Relaxed structures: Fm-3m Ag(100) on P63/mmc MnBi(10-10)

6 cells of Ag(100) on 2 of MnBi(10-10), with [011] along [0001]; the film is strained by +3.9% and −1.2% in the plane and −1.8% along its normal. The learned potential PET-MAD placed the film on the substrate, for up to three pairs of terminations. DFT then relaxed up to 6 Å on each side of the interface, with the rest of the substrate held and the rest of the film rigid, and the same atoms of each slab alone.

The interface (Ag36Bi16Mn16), relaxed in r2SCAN+rVV10:
68
Lattice="0 5.9977 0 -8.56 0 0 0 0 40.32" pbc="T T F"
Bi -4.28 1.499 7.374
Bi 0 1.499 7.374
Mn -6.42 0 8.609
Mn -2.14 0 8.609
Mn -6.42 2.999 8.609
Mn -2.14 2.999 8.609
Bi -4.28 4.498 9.845
Bi 0 4.498 9.845
Bi -6.42 1.499 11.081
Bi -2.14 1.499 11.081
Mn -4.28 0 12.316
Mn 0 0 12.316
Mn -4.28 2.999 12.316
Mn 0 2.999 12.316
Bi -6.42 4.498 13.551
Bi -2.14 4.498 13.551
Bi -4.28 1.499 14.787
Bi 0 1.499 14.787
Mn -6.419 0.001 16.038
Mn -2.143 -0.001 16.043
Mn -6.419 3.001 16.036
Mn -2.144 3.003 16.041
Bi -8.558 4.499 17.272
Bi -4.287 4.5 17.288
Bi -6.421 1.506 18.532
Bi -2.157 1.507 18.538
Mn -4.301 0.024 19.792
Mn -0.001 0.033 19.754
Mn -4.303 2.987 19.798
Mn 0 2.976 19.766
Bi -2.132 4.51 20.761
Bi -6.459 4.515 20.883
Ag -8.085 0.141 22.824
Ag -5.138 0.152 22.889
Ag -8.089 2.966 22.853
Ag -5.136 2.956 22.923
Ag -2.342 0.151 23.039
Ag -2.343 2.949 23.075
Ag -6.631 1.547 24.93
Ag -6.627 4.559 24.865
Ag -0.884 4.559 24.932
Ag -3.798 1.542 25.001
Ag -0.869 1.543 24.983
Ag -3.789 4.56 24.953
Ag -8.039 0.042 26.959
Ag -5.208 0.044 26.96
Ag -2.338 0.051 26.96
Ag -8.039 3.066 26.952
Ag -5.207 3.062 26.953
Ag -2.338 3.055 26.951
Ag -6.622 1.553 28.957
Ag -3.769 1.553 28.957
Ag -0.915 1.553 28.957
Ag -6.622 4.552 28.957
Ag -3.769 4.552 28.957
Ag -0.915 4.552 28.957
Ag -8.052 0.052 30.968
Ag -5.199 0.052 30.968
Ag -2.345 0.052 30.968
Ag -8.052 3.051 30.968
Ag -5.199 3.051 30.968
Ag -2.345 3.051 30.968
Ag -6.626 1.553 32.932
Ag -3.773 1.553 32.932
Ag -0.92 1.553 32.932
Ag -6.626 4.552 32.932
Ag -3.773 4.552 32.932
Ag -0.92 4.552 32.932

The strained slab of Fm-3m Ag(100) alone (Ag36), relaxed in r2SCAN+rVV10:
36
Lattice="0 5.9977 0 -8.56 0 0 0 0 23.04" pbc="T T F"
Ag -8.055 0.054 6.544
Ag -5.202 0.054 6.544
Ag -2.349 0.054 6.544
Ag -8.055 3.053 6.544
Ag -5.202 3.053 6.544
Ag -2.349 3.053 6.544
Ag -6.628 1.552 8.509
Ag -3.774 1.552 8.509
Ag -0.921 1.552 8.509
Ag -6.628 4.551 8.509
Ag -3.774 4.551 8.509
Ag -0.921 4.551 8.509
Ag -8.053 0.053 10.52
Ag -5.2 0.053 10.52
Ag -2.346 0.053 10.52
Ag -8.053 3.051 10.52
Ag -5.2 3.051 10.52
Ag -2.346 3.051 10.52
Ag -6.625 1.552 12.521
Ag -3.771 1.552 12.521
Ag -0.918 1.552 12.521
Ag -6.625 4.551 12.521
Ag -3.771 4.551 12.521
Ag -0.918 4.551 12.521
Ag -8.055 0.051 14.532
Ag -5.202 0.051 14.532
Ag -2.348 0.051 14.532
Ag -8.055 3.05 14.532
Ag -5.202 3.05 14.532
Ag -2.348 3.05 14.532
Ag -6.629 1.552 16.496
Ag -3.776 1.552 16.496
Ag -0.922 1.552 16.496
Ag -6.629 4.551 16.496
Ag -3.776 4.551 16.496
Ag -0.922 4.551 16.496
